Relaxed crystal structures

Li2CN2 (R-3m), relaxed in r2SCAN:
{"group": "R-3m", "cell": {"a": 3.512, "c": 14.805}, "sites": [["Li", "6c", 0, 0, 0.2193], ["C", "3a", 0, 0, 0], ["N", "6c", 0, 0, 0.083]]}

LiCN2H (R3), relaxed in r2SCAN:
{"group": "R3", "cell": {"a": 11.957, "c": 3.443}, "sites": [["Li", "9b", 0.303, 0.0982, 0.86], ["C", "9b", 0.0742, 0.9466, 0.0182], ["N", "9b", 0.1551, 0.8985, 0.016], ["N", "9b", 0.1321, 0.0773, 0.0163], ["H", "9b", 0.0995, 0.8004, -0.0001]]}

Li2CN2 (I4/mmm), relaxed in r2SCAN:
{"group": "I4/mmm", "cell": {"a": 3.118, "c": 9.754}, "sites": [["Li", "4e", 0, 0, 0.3307], ["C", "2a", 0, 0, 0], ["N", "4e", 0, 0, 0.126]]}
